Relaxed surfaces of In5Se7 (R-3)

Miller indices refer to the conventional cell with roughly a = 10.5 Å, c = 29.1 Å. A slab's termination, or an adsorbate's site, needn't be the most stable one. Unless it was free, the lattice is the bulk crystal's, which may come from another functional.

A (0001) slab (60 In and 84 Se atoms), relaxed in r2SCAN+rVV10:
144
Lattice="10.4954 0 0 0 18.1785 0 0 0 33.6159" pbc="T T F"
In 0.004 0 6.777
Se 8.996 13.871 8.744
Se 4.503 0.863 8.757
Se 7.506 3.455 8.755
Se 3.735 4.754 8.773
Se 10.484 6.049 8.801
Se 6.707 7.374 8.819
Se 3.021 8.669 8.821
Se 9.725 9.947 8.76
Se 5.981 11.222 8.808
Se 2.239 12.557 8.761
Se 5.247 15.157 8.782
Se 8.316 17.766 8.848
Se 0.738 2.098 8.856
Se 1.453 16.495 8.852
In 6.735 1.339 10.122
In 3.047 2.587 10.132
In 9.714 3.905 10.149
In 5.985 5.18 10.086
In 2.25 6.494 10.114
In 8.978 7.796 10.112
In 1.479 10.398 10.083
In 8.249 11.694 10.069
In 4.486 12.98 10.099
In 0.72 14.246 10.124
In 7.496 15.549 10.134
In 3.782 16.899 10.138
In 5.242 9.094 10.212
In 0.004 0 10.403
Se 2.954 14.722 11.934
Se 6.056 17.359 11.941
Se 5.256 3.033 11.999
Se 1.516 4.274 11.951
Se 8.182 5.599 11.971
Se 0.745 8.267 11.958
Se 10.485 12.108 11.983
Se 6.798 13.375 11.953
Se 2.31 0.388 12.062
Se 9.026 1.787 12.07
Se 4.412 6.919 12.07
Se 7.51 9.447 12.065
Se 3.778 10.88 12.06
Se 9.699 16 12.064
In 10.485 6.058 13.472
In 5.259 15.146 13.457
In 4.571 0.927 13.849
In 0.816 2.116 13.848
In 3.754 4.706 13.836
In 6.649 7.35 13.837
In 3.015 8.735 13.825
In 9.793 9.979 13.833
In 6.044 11.179 13.832
In 2.181 12.563 13.816
In 9.002 13.755 13.845
In 1.433 16.413 13.842
In 7.43 3.513 13.866
In 8.277 17.823 13.856
Se 9.782 3.969 15.142
Se 2.156 6.486 15.127
Se 9.034 7.717 15.133
Se 4.531 13.064 15.11
Se 7.424 15.565 15.125
Se 3.815 16.816 15.114
Se 6.778 1.325 15.248
Se 3.016 2.583 15.243
Se 5.959 5.216 15.249
Se 1.512 10.402 15.227
Se 8.245 11.64 15.235
Se 0.73 14.273 15.228
Se 0.018 18.175 15.249
Se 5.23 9.09 15.26
In 10.494 6.067 16.817
In 5.249 15.141 16.799
Se 2.232 0.447 18.373
Se 8.965 1.705 18.367
Se 5.23 3.033 18.367
Se 4.518 6.936 18.388
Se 7.498 9.568 18.381
Se 3.736 10.807 18.389
Se 0.018 12.118 18.355
Se 9.784 15.992 18.366
Se 1.433 4.392 18.502
Se 8.319 5.643 18.491
Se 0.716 8.145 18.506
Se 6.709 13.492 18.483
Se 3.092 14.722 18.489
Se 5.961 17.239 18.473
In 8.313 17.695 19.75
In 4.431 0.914 19.767
In 0.677 2.103 19.767
In 7.466 3.385 19.76
In 3.815 4.795 19.773
In 6.741 7.453 19.771
In 3.067 8.645 19.8
In 9.699 10.03 19.784
In 5.95 11.229 19.783
In 2.232 12.473 19.791
In 9.094 13.858 19.778
In 1.493 16.502 19.78
In 5.258 15.15 20.144
In 10.484 6.062 20.159
Se 6.717 1.243 21.546
Se 0.836 14.289 21.546
Se 2.938 2.642 21.553
Se 6.044 5.208 21.552
Se 5.258 9.1 21.633
Se 1.47 10.328 21.556
Se 8.234 11.762 21.551
Se 7.561 15.609 21.645
Se 10.487 18.175 21.616
Se 9.687 3.849 21.674
Se 2.294 6.486 21.682
Se 8.945 7.833 21.663
Se 4.502 12.942 21.658
Se 3.732 16.934 21.665
In 5.243 3.03 23.213
In 0.006 12.115 23.404
In 2.201 0.443 23.484
In 9.008 1.691 23.494
In 1.466 4.309 23.478
In 8.247 5.659 23.482
In 4.528 6.963 23.492
In 0.762 8.229 23.517
In 7.494 9.515 23.547
In 3.768 10.81 23.533
In 6.765 13.413 23.504
In 2.998 14.714 23.502
In 9.758 16.028 23.529
In 6.029 17.303 23.467
Se 4.51 0.931 24.76
Se 7.427 3.442 24.768
Se 3.794 4.713 24.764
Se 0.001 6.051 24.834
Se 9.762 9.987 24.808
Se 2.226 12.539 24.795
Se 9.036 13.835 24.797
Se 5.259 15.16 24.815
Se 1.513 16.454 24.843
Se 0.744 2.167 24.859
Se 6.747 7.338 24.871
Se 3.009 8.651 24.855
Se 6.018 11.262 24.856
Se 8.237 17.753 24.861
In 5.244 3.03 26.839

A (3-1-24) slab (60 In and 84 Se atoms), relaxed in r2SCAN+rVV10 with the first 50 atoms held:
144
Lattice="11.3845 0 0 -1.7089 26.0279 0 0 0 27.5294" pbc="T T F"
In 3.318 2.955 11.869
In 6.149 10.493 11.925
In 0.236 25.318 11.858
In 4.722 6.628 11.956
In 7.52 14.094 11.99
In -1.076 21.628 11.976
In 8.535 17.988 12.107
In 7.688 24.651 12.32
In 10.411 2.516 12.437
In 0.398 6.118 12.501
In 1.824 9.983 12.47
In 5.914 21.011 12.451
In 3.229 13.656 12.558
In 4.602 17.32 12.569
Se 6.842 5.921 13.399
Se 8.217 9.633 13.379
Se 9.613 13.342 13.412
Se -0.545 17.13 13.376
Se 0.999 20.812 13.399
Se 5.338 2.166 13.497
Se 2.3 24.62 13.495
Se 1.423 1.526 13.748
Se 2.984 5.151 13.742
Se 4.364 8.985 13.652
Se 5.692 12.696 13.765
Se 8.4 20.242 13.787
Se -1.423 23.867 13.781
In 4.838 25.71 13.765
Se 7.021 16.408 13.877
Se 9.085 0.772 14.034
Se 6.047 23.226 14.033
Se 10.386 4.581 14.131
Se 1.772 12.051 14.118
Se 4.543 19.472 14.131
Se 0.545 8.262 14.154
Se 3.167 15.76 14.151
In 6.782 8.072 14.96
In 8.155 11.737 14.972
In -0.398 19.275 15.028
In 5.47 4.382 15.079
In 9.56 15.41 15.059
In 0.973 22.876 15.093
In 3.697 0.742 15.21
In 2.85 7.405 15.423
In 3.864 11.298 15.539
In 1.076 3.765 15.553
In 5.236 14.899 15.604
In 6.662 18.765 15.573
In 11.149 0.074 15.672
In 8.067 22.438 15.661
Se 1.736 3.177 7.063
Se 3.589 6.815 7.088
Se 5.048 10.367 7.06
Se 8.244 17.563 7.079
Se 8.628 21.618 7.145
Se -1.586 25.402 7.173
In 6.528 7.681 7.423
Se 5.177 14.484 7.391
Se 1.115 9.972 7.642
Se 9.188 2.86 7.749
Se 4.293 17.897 7.686
In 1.276 1.165 8.547
In 2.902 4.826 8.556
In 3.545 8.906 8.617
Se 1.016 14.548 8.556
In 6.66 16.347 8.631
In 8.597 19.561 8.595
In 5.483 12.304 8.675
In 9.739 23.355 8.657
In 5.73 23.264 8.824
In 3.23 15.891 9.004
In 1.269 12.069 9.221
In 9.77 4.594 9.552
In -0.094 8.818 9.661
In 3.897 19.399 9.735
In 8.406 1.444 9.761
Se 3.321 0.855 10.198
Se 4.807 4.514 10.288
Se 5.798 8.401 10.261
Se 7.524 12.017 10.252
Se 0.384 23.131 10.292
Se 9.634 7.048 10.533
Se 8.848 15.769 10.459
Se -1.088 19.356 10.52
Se 0.899 4.32 10.609
Se 3.552 11.785 10.563
Se 10.894 0.586 10.674
Se 6.496 18.988 10.654
Se 3.982 21.762 10.706
Se 8.002 22.632 10.716
Se 2.197 7.937 10.758
Se 5.134 15.293 10.897
Se 5.411 25.513 10.895
Se 2.388 17.725 11.018
Se -0.305 11.024 11.084
Se 8.197 3.501 11.376
In 0.278 14.995 11.493
Se 3.204 22.066 16.276
Se 8.969 7.19 16.402
Se 0.186 14.435 16.425
Se 7.585 3.517 16.487
Se 7.583 13.815 16.508
Se 6.357 10.197 16.613
Se 5.054 6.477 16.698
Se 9.198 17.457 16.767
Se 1.694 18.418 16.818
Se 0.451 24.85 16.798
Se -0.91 21.173 16.882
Se 3.369 2.714 16.957
Se 4.252 25.919 16.985
Se 10.994 2.239 17.213
Se 1.431 5.904 17.181
Se 2.793 9.514 17.189
Se 6.62 20.86 17.242
Se 3.829 13.379 17.262
Se 5.355 17.089 17.266
Se 8.059 24.56 17.308
Se 10.058 11.236 17.366
In 0.205 16.599 17.918
In 1.601 20.79 17.945
In 5.811 2.351 17.986
In 7.291 5.789 18.03
In 8.565 9.225 17.992
In 2.748 24.016 18.02
In 9.934 13.687 18.493
In 5.983 12.885 18.651
In 7.477 16.765 18.753
In 1.477 2.007 19.021
In 0.714 8.228 18.979
In 4.814 9.116 18.999
In 8.548 20.521 18.971
In -1.319 24.172 18.997
In 3.263 5.333 19.149
Se 7.21 7.863 19.733
Se 5.722 4.25 19.752
Se 7.668 14.438 19.948
Se 1.918 22.451 19.873
Se -0.133 15.325 20.067
Se 0.041 25.882 20.298
Se 3.198 7.609 20.387
Se 5.6 11.121 20.388
Se 8.343 18.462 20.412
Se 9.355 22.315 20.542
Se 1.737 3.916 20.623

A (01-12) slab (30 In and 42 Se atoms), relaxed in r2SCAN+rVV10 with the first 32 atoms held:
72
Lattice="10.4954 0 0 0 11.3845 0 0 0 30.6375" pbc="T T F"
In 6.735 4.938 11.877
In 7.425 9.229 12.076
Se 9.776 10.555 12.333
Se 8.999 6.833 12.548
Se 8.334 2.918 12.724
In 0.812 8.491 13.241
In 0 4.559 13.263
Se 3.005 9.926 13.594
Se 1.442 2.254 13.779
Se 2.321 6.073 13.757
In 3.825 3.533 14.12
In 4.558 7.857 14.257
Se 6.072 5.271 14.687
Se 6.761 9.254 14.663
Se 5.248 1.414 14.865
In 7.482 2.785 15.31
In 8.261 7.179 15.328
Se 0 8.55 15.773
Se 8.982 0.71 15.975
Se 9.671 4.693 15.951
In 0.689 2.107 16.38
In 1.423 6.431 16.518
Se 2.927 3.892 16.881
Se 3.806 7.71 16.858
Se 2.243 0.038 17.044
In 4.436 1.473 17.397
In 5.248 5.406 17.375
Se 7.409 7.047 17.914
Se 6.744 3.132 18.09
Se 5.967 10.794 18.305
In 8.318 0.735 18.562
In 9.008 5.027 18.76
Se 0.12 6.99 7.025
In 2.419 7.416 7.912
Se 4.468 9.019 7.982
Se 3.768 5.222 8.331
In 6.692 0.008 8.615
In 5.737 6.919 8.869
Se 9.128 1.328 9.157
Se 7.485 4.995 9.231
In 9.723 6.418 9.412
Se 8.224 8.701 9.403
In 10.213 10.386 9.702
Se 2.04 0.265 9.75
Se 1.662 7.915 10.542
Se 0.653 4.349 10.588
In 3.026 5.506 10.901
In 3.628 9.958 10.991
In 0.179 1.703 11.288
Se 5.878 11.237 11.296
Se 5.293 7.295 11.548
Se 4.514 3.449 11.574
Se 10.45 2.669 19.089
Se 0.734 6.516 19.064
In 5.069 8.262 19.35
Se 9.866 10.111 19.341
In 1.62 0.006 19.647
In 2.222 4.459 19.736
Se 4.595 5.616 20.05
Se 3.586 2.049 20.095
Se 3.207 9.7 20.887
In 5.53 10.962 20.936
Se 7.519 1.264 21.234
In 6.02 3.546 21.226
Se 8.259 4.969 21.406
Se 6.615 8.636 21.48
In 10.006 3.045 21.769
In 9.051 9.956 22.023
Se 1.479 4.743 22.306
Se 0.78 0.946 22.656
In 2.829 2.549 22.725
Se 5.127 2.975 23.613

A (12-32) slab (60 In and 84 Se atoms), relaxed in r2SCAN+rVV10 with the first 50 atoms held:
144
Lattice="15.4842 0 0 5.8575 17.7652 0 0 0 27.8726" pbc="T T F"
Se 15.192 0.337 12.086
Se 2.748 2.879 12.05
Se 8.874 7.974 12.064
Se 11.874 10.659 12.056
Se 14.804 13.098 12.055
Se 18.002 15.577 12.068
Se 5.736 5.509 12.185
Se 15.606 9.156 12.345
Se 6.149 14.328 12.445
Se 6.538 1.567 12.475
Se 9.468 4.006 12.474
Se 12.468 6.691 12.466
Se 18.593 11.786 12.48
Se 9.198 16.853 12.462
In 9.209 1.338 13.158
In 5.683 11.839 13.191
In 8.691 14.342 13.175
In 12.037 4.198 13.321
In 14.988 6.676 13.251
In 18.162 9.303 13.282
In 11.72 16.824 13.303
In 7.114 3.855 13.936
Se 14.856 3.855 13.936
Se 2.332 6.46 13.879
Se 8.61 11.448 13.855
Se 14.607 16.426 13.897
Se 11.896 1.25 13.994
Se 5.478 9.049 13.976
Se 11.475 14.027 14.018
In 14.724 1.034 14.621
In 2.191 3.512 14.552
In 8.365 8.651 14.57
In 17.408 16.172 14.591
In 5.019 6.372 14.715
In 11.394 11.133 14.697
In 14.402 13.636 14.682
Se 1.76 1.019 15.407
Se 4.76 3.704 15.399
Se 7.69 6.143 15.397
Se 10.888 8.622 15.41
Se 13.936 11.147 15.428
Se 16.976 13.689 15.393
Se 19.963 16.319 15.528
Se 8.492 2.2 15.687
Se 11.479 4.831 15.822
Se 14.52 7.372 15.787
Se 17.568 9.898 15.805
Se 5.281 12.377 15.818
Se 8.212 14.816 15.816
Se 11.211 17.501 15.808
Se 11.209 2.038 6.76
Se 15.74 3.041 6.789
Se 8.261 12.237 6.844
Se 17.357 7.325 7.064
In 13.112 15.363 7.757
In 13.501 2.304 7.906
In 16.977 4.888 8.062
In 7.624 10.101 8.124
In 16.91 17.64 8.098
In 4.195 7.161 8.246
In 10.415 12.039 8.238
Se 6.729 7.656 8.285
Se 7.619 2.687 8.426
Se 4.345 12.838 8.401
Se 15.939 15.288 8.454
Se 4.353 0.346 8.563
Se 7.273 15.758 8.608
Se 10.492 5.592 8.676
Se 12.925 12.526 8.746
Se 19.483 17.518 8.741
Se 4.011 4.603 8.84
Se 13.777 8.216 8.806
Se 10.135 9.503 8.81
Se 16.294 10.889 8.805
In 1.337 0.924 9.129
In 16.378 8.276 9.518
In 9.626 3.478 9.792
In 6.442 1.04 9.902
In 12.603 6.173 9.941
In 6.233 13.735 9.869
In 18.576 11.298 9.955
In 9.429 16.116 9.961
Se 13.308 3.498 10.273
In 14.098 10.473 10.362
Se 10.301 0.918 10.538
Se 16.178 5.665 10.507
Se 3.528 8.536 10.464
Se 9.752 13.525 10.525
Se 6.908 11.06 10.557
Se 12.872 16.174 10.634
In 15.501 15.525 11.111
In 12.757 0.216 11.246
In 9.4 10.327 11.228
In 6.307 8.095 11.266
In 3.219 5.341 11.381
In 12.253 13.332 11.393
In 15.622 2.935 11.503
In 7.881 12.244 16.328
In 11.025 2.274 16.512
In 4.606 9.937 16.593
In 16.977 7.558 16.706
In 10.698 14.989 16.708
In 13.702 17.518 16.696
In 13.905 5.015 16.893
Se 10.431 12.276 17.13
Se 4.074 6.868 17.203
Se 16.341 17.222 17.176
Se 13.58 1.902 17.264
Se 16.502 4.207 17.262
Se 7.764 9.69 17.276
Se 13.394 14.536 17.324
In 1.628 1.494 17.943
In 10.424 9.023 17.926
In 13.694 11.807 17.991
In 17.136 13.662 17.953
In 19.508 17.019 18.07
In 4.505 4.142 18.258
In 7.803 6.212 18.286
In 6.907 14.679 18.726
Se 6.958 3.919 18.853
Se 3.855 1.776 19.021
Se 10.242 3.12 18.996
Se 10.158 6.774 19.047
Se 4.282 10.443 19.212
Se 15.919 11.895 19.231
Se 18.967 14.773 19.247
Se 9.949 15.388 19.217
Se 16.545 8.09 19.258
Se 6.273 17.463 19.328
Se 12.144 10.244 19.441
Se 7.479 0.157 19.476
In 10.081 0.564 19.58
In 16.439 5.508 19.58
In 12.741 2.756 19.667
Se 13.772 5.173 19.673
In 3.856 7.787 19.715
In 6.859 10.059 19.75
In 12.517 15.46 19.779
In 10.491 12.563 19.886
Se 6.497 7.553 20.325
Se 3.314 5.287 20.599
Se 12.402 0.412 20.73
Se 8.163 11.951 20.864
Se 12.565 13.414 21.232

A (12-35) slab (60 In and 84 Se atoms), relaxed in r2SCAN+rVV10 with the first 37 atoms held:
144
Lattice="11.3845 0 0 4.8378 27.3435 0 0 0 26.3547" pbc="T T F"
In 0 0 11.701
Se 8.846 0.448 12.73
Se 10.175 8.35 12.844
Se 10.839 12.104 12.845
Se 9.613 4.363 12.879
In 8.535 10.575 12.935
Se 11.679 16.062 12.875
Se 12.383 19.957 12.86
Se 13.055 23.863 12.892
In 7.52 2.777 13.145
In 3.229 3.494 13.148
Se 7.021 12.941 13.114
In 10.308 18.331 13.076
Se 8.4 20.612 13.077
In 10.986 22.185 13.091
Se 5.124 1.133 13.155
Se 5.692 5.036 13.177
In 8.155 6.577 13.206
In 3.864 7.295 13.21
Se 6.261 8.938 13.2
In 4.602 11.348 13.184
In 9.56 14.486 13.189
In 6.662 22.928 13.166
Se 9.202 24.473 13.24
In 11.62 26.067 13.17
In 5.236 15.23 13.263
Se 7.822 16.803 13.278
In 5.914 19.083 13.278
In 7.688 26.839 13.42
Se 1.209 1.722 13.511
Se 1.772 5.708 13.475
Se 3.167 13.552 13.463
Se 3.839 17.457 13.494
Se 4.543 21.353 13.48
Se 5.383 25.31 13.509
Se 2.538 9.623 13.625
In 11.385 10.071 14.654
Se 10.384 24.5 5.998
Se 11.554 20.148 6.748
Se 9.509 8.73 7.012
Se 8.144 0.714 7.11
In 9.563 14.461 7.299
Se 7.858 21.117 7.313
In 10.267 22.316 7.332
Se 5.847 5.13 7.355
Se 5.722 8.877 7.372
Se 6.96 12.967 7.356
Se 7.857 16.921 7.422
In 10.809 26.525 7.433
Se 4.309 1.247 7.535
In 9.425 18.951 7.456
In 6.504 2.649 7.637
In 7.729 10.532 7.57
In 7.732 6.927 7.742
In 4.333 17.157 8.278
Se 10.265 5.722 8.598
Se 12.883 17.481 9.055
Se 12.768 13.44 9.284
Se 14.315 21.357 9.421
Se 10.973 1.772 9.678
Se 14.961 25.563 9.669
In 8.641 0.393 9.838
In 10.182 8.153 9.785
Se 12.41 9.377 9.76
In 7.626 20.721 9.891
Se 10.803 22.806 9.907
In 5.403 8.949 9.959
In 6.693 12.96 10.008
Se 8.637 10.98 10.11
In 7.543 16.85 10.112
Se 10.972 26.458 10.123
Se 7.186 3.002 10.224
In 5.368 5.148 10.233
Se 9.707 19.049 10.184
In 12.427 19.801 10.176
In 4.361 1.131 10.298
In 9.745 3.949 10.341
In 11.35 11.608 10.296
Se 9.204 14.812 10.332
In 11.829 15.539 10.35
Se 3.264 3.47 10.444
Se 7.51 7.303 10.386
In 13.478 23.558 10.357
Se 3.631 7.158 10.498
Se 4.591 11.333 10.472
Se 5.378 15.223 10.461
Se 5.855 18.895 10.488
Se 6.677 23.044 10.454
Se 7.28 26.699 10.491
In 8.881 24.513 10.609
Se 8.751 10.596 15.742
In 8.686 20.563 15.7
Se 10.41 18.441 15.792
Se 7.4 2.727 15.89
Se 8.218 6.398 15.899
In 6.97 8.664 15.916
Se 9.582 14.398 15.874
Se 10.821 22.132 15.917
Se 12.079 25.963 15.876
In 1.241 5.688 15.985
In 7.371 12.94 16.034
In 2.664 13.422 15.979
Se 3.409 3.806 16.087
In 5.948 4.942 16.136
Se 4.506 7.49 16.111
Se 5.826 15.359 16.131
In 8.327 16.756 16.106
In 4.405 21.511 16.06
Se 8.322 26.704 16.087
Se 4.836 11.592 16.194
In 3.675 17.187 16.166
Se 6.637 18.963 16.211
Se 6.927 22.636 16.176
In 4.622 25.326 16.328
Se 10.13 0.276 16.398
In 5.828 0.735 16.369
In 0.641 1.948 16.358
In 2.741 9.601 16.516
In 10.008 24.543 16.55
Se 11.965 8.084 16.704
Se 12.338 11.611 16.685
Se 14.336 23.454 16.75
Se 10.823 4.152 16.775
Se 13.329 15.555 17.097
Se 14.553 19.535 17.187
In 11.799 19.989 18.006
In 3.86 3.015 18.547
In 4.934 7.491 18.748
Se 7.155 8.879 18.659
In 5.541 10.936 18.67
In 7.909 26.764 18.727
In 6.334 15.364 18.817
Se 8.513 16.836 18.805
In 7.216 23.064 18.755
Se 1.658 1.711 18.947
In 6.631 18.765 18.908
Se 5.728 25.221 18.854
Se 5.408 0.957 18.973
Se 5.575 4.99 19.035
Se 7.21 12.915 18.964
Se 9.455 24.468 19.098
Se 3.389 9.546 19.309
Se 4.708 17.149 19.567
Se 7.292 20.917 20.12

A (02-21) slab (45 In and 63 Se atoms), relaxed in r2SCAN+rVV10 with the first 40 atoms held:
108
Lattice="10.4954 0 0 -5.2477 19.5125 0 0 0 27.9216" pbc="T T F"
In 3.825 2.721 11.581
Se 4.528 17.52 11.66
Se 1.442 1.411 11.773
In 2.177 16.2 11.946
Se 0 14.282 12.112
In -2.177 12.363 12.277
Se 3.806 7.639 12.451
In 1.423 6.33 12.642
Se 5.967 11.043 12.564
Se -0.824 4.509 12.807
In 7.482 2.503 12.97
Se 5.248 1.067 13.102
Se -2.243 17.439 13.066
Se 3.751 14.184 13.325
In 6.059 15.981 13.308
In 1.488 12.178 13.456
Se 7.409 7.446 13.682
Se -0.729 10.717 13.747
In 5.248 5.725 13.834
Se 2.927 4.139 13.977
In 0.689 2.302 14.221
Se 1.514 17.243 14.314
Se 8.982 0.858 14.399
In 5.248 9.051 14.356
In -0.689 15.8 14.492
Se -2.927 13.962 14.736
In 5.248 12.376 14.879
Se 0.729 7.384 14.966
Se 3.086 10.656 15.031
In -1.488 5.923 15.257
In 4.436 2.12 15.405
Se 6.744 3.917 15.388
Se 2.243 0.662 15.646
Se 5.248 17.034 15.611
In 3.013 15.599 15.743
Se 0.824 13.592 15.906
Se 4.528 7.058 16.149
In -1.423 11.772 16.071
Se 6.689 10.462 16.262
In 2.177 5.738 16.436
Se -1.09 7.97 6.757
Se 6.148 4.416 7.12
Se 3.334 17.508 7.207
In 2.782 3.857 7.531
In 7.682 6.382 7.695
Se 0.613 1.676 7.867
Se 2.913 7.895 7.992
Se -0.401 14.246 7.967
Se 5.374 11.953 8.212
In 1.425 16.208 8.324
In 0.519 7.429 8.699
Se -3.119 17.238 8.704
In -2.841 12.911 8.764
Se 4.345 1.674 9.13
Se -0.905 5.062 9.12
In 6.674 3.048 9.208
In 4.765 16.797 9.197
In 2.115 0.248 9.341
Se 6.661 7.795 9.69
Se 3.062 14.639 9.784
In 4.223 6.882 9.925
In 0.675 12.817 9.883
Se -1.384 11.138 9.978
In -0.163 2.744 10.115
Se 0.551 17.675 10.314
Se 2.583 4.821 10.409
Se 8.154 1.359 10.5
In 4.577 12.402 10.655
In -1.646 16.287 10.791
Se 2.293 11.118 11.025
Se -3.573 14.315 10.965
Se -0.01 8.083 11.199
In 8.365 6.429 11.287
Se 6.187 4.439 11.475
Se -0.168 3.929 16.58
In 8.174 1.906 16.731
Se 5.94 0.432 16.961
Se -1.456 16.808 16.997
In -3.767 15.585 17.293
Se 4.913 13.449 17.466
In 2.205 11.6 17.637
Se 8.119 7.035 17.701
Se -0.077 10.157 17.746
Se 3.397 3.721 17.761
In 1.786 1.526 18.03
Se 2.172 16.73 18.074
In 5.847 5.801 18.17
In 0.225 14.932 18.197
Se 9.894 0.545 18.391
In 5.629 10.963 18.641
Se 1.351 6.967 18.73
In -0.728 5.348 18.79
Se 7.21 3.444 18.907
Se 3.458 9.794 18.968
Se -1.961 13.866 19.118
In 3.732 15.032 19.291
In 5.65 1.235 19.437
In -1.449 11.42 19.486
Se 5.862 16.451 19.669
Se 1.804 13.331 19.796
In 2.668 5.092 19.951
Se 3.162 0.801 20.115
In -1.824 17.333 20.079
In 8.982 1.997 20.362
Se 4.93 6.06 20.588
Se 7.114 10.353 20.631
Se 0.168 4.025 20.866
Se 7.165 0.544 21.409

A (3-1-21) slab (60 In and 84 Se atoms), relaxed in r2SCAN+rVV10 with the first 53 atoms held:
144
Lattice="11.3845 0 0 -3.129 23.6734 0 0 0 28.1679" pbc="T T F"
Se 8.217 2.736 11.427
Se 4.008 9.347 11.485
In -0.236 6.761 11.979
In 9.396 10.414 11.981
In 6.945 13.606 11.962
In 4.938 16.896 12.033
In 2.785 20.408 12.001
In 3.864 0.091 12.095
In 1.824 3.43 12.109
In 6.547 8.667 12.378
In -0.116 13.903 12.647
In 8.155 0.438 12.723
In -2.156 17.242 12.661
In 6.149 3.727 12.794
In 3.697 6.92 12.775
In 1.945 10.572 12.777
In 7.179 20.598 12.756
Se -0.295 4.472 13.332
Se 9.085 7.986 13.271
Se 7.092 11.237 13.273
Se 4.876 14.597 13.33
Se 0.71 21.389 13.315
Se 1.772 1.096 13.352
Se 2.918 18.075 13.404
Se 8.729 14.59 14.033
Se 4.693 21.519 13.993
Se 5.692 1.163 14.084
Se 1.423 7.949 14.076
Se -0.474 11.41 14.135
Se 6.833 18.051 14.092
Se 3.562 4.481 14.175
Se 9.613 1.23 14.816
Se 5.338 7.924 14.764
Se 3.379 11.403 14.838
Se -2.834 21.528 14.836
Se 7.545 4.611 14.852
Se 1.163 14.763 14.895
Se -0.829 18.014 14.897
In 3.229 1.889 15.445
In 1.076 5.402 15.412
In 6.311 15.428 15.391
In 4.559 19.08 15.393
In 2.107 22.273 15.374
In -0.973 8.758 15.507
In 8.371 12.097 15.521
In 1.709 17.333 15.79
In 7.52 2.235 16.073
In 3.318 9.104 16.135
In 6.431 22.57 16.059
In 5.47 5.592 16.167
In 1.311 12.394 16.206
In -1.141 15.586 16.187
In 8.491 19.239 16.189
Se 4.006 19.607 6.76
Se 2.354 3.828 7.132
Se 7.403 13.935 7.087
Se 0.671 7.407 7.328
Se 6.102 2.693 7.427
Se 0.061 13.362 7.629
Se -1.597 17.125 7.629
Se 3.027 10.564 7.832
Se 4.984 6.999 7.927
Se 7.969 20.665 7.853
Se 9.013 0.016 8.017
In 1.746 21.848 8.098
In 5.416 21.099 8.258
In 4.634 4.569 8.434
In 0.496 5.099 8.711
In 7.575 12.019 8.786
In 5.793 14.915 8.828
In 2.334 1.969 8.906
In 2.985 8.256 8.939
In 10.16 8.281 8.859
In 3.335 18.483 8.951
In -0.95 15.153 9.116
In 1.359 11.87 9.202
In 8.622 18.564 9.307
In 7.2 1.533 9.363
In 8.051 22.854 9.369
Se 7.905 9.529 9.528
Se -0.7 23.136 9.487
Se 3.553 16.027 9.671
Se 9.581 5.985 9.932
Se 1.268 19.623 9.941
Se 0.127 2.725 10.029
Se 5.36 12.633 10.087
Se 0.2 9.723 10.614
Se 7.215 16.481 10.581
Se 4.069 2.988 10.681
Se 2.033 6.222 10.669
Se 9.244 13.078 10.685
Se 5.107 19.856 10.653
Se 2.943 23.167 10.696
Se -0.029 16.213 11.355
Se 5.929 6.081 11.523
Se 2.064 12.927 11.489
Se -2.022 19.675 11.507
Se 7.322 23.067 11.796
Se 4.205 16.58 16.645
Se 10.346 6.368 16.703
Se 6.183 13.066 16.677
Se 8.298 9.783 16.807
Se 2.358 20.017 16.8
Se 0.017 23.259 16.784
Se 1.364 3.184 16.971
Se 4.107 23.298 17.197
Se 3.229 6.429 17.359
Se 8.039 16.31 17.419
Se 5.322 2.892 17.528
Se -0.974 12.922 17.484
Se 1.074 9.563 17.567
Se 6.116 19.684 17.589
Se 3.004 13.323 18.036
Se 7.109 6.423 18.181
Se 7.647 23.619 18.22
Se 0.42 16.518 18.301
Se -1.612 19.901 18.512
Se 4.712 9.919 18.659
In 4.222 0.707 18.851
In 7.05 14.179 18.884
In -0.191 7.358 18.951
In 9.251 10.833 19.048
In 4.811 17.501 19.032
In 2.663 4.38 19.118
In 4.936 7.426 19.234
In 0.812 14.111 19.246
In 3.482 20.865 19.219
In 7.689 21.22 19.196
In 2.457 11.107 19.36
In 8.265 0.218 19.624
In 6.464 4.248 19.581
In 0.052 2.48 19.824
In -1.977 17.342 19.906
Se 8.505 2.771 20.091
Se 0.698 5.46 20.414
Se 3.037 18.664 20.398
Se 2.943 2.152 20.511
Se 9.959 8.89 20.521
Se 8.173 12.603 20.506
Se 5.831 15.74 20.496
Se 2.542 23.017 20.464
Se 4.555 5.477 20.906
Se 5.754 21.639 20.86
Se 0.851 12.23 21.016
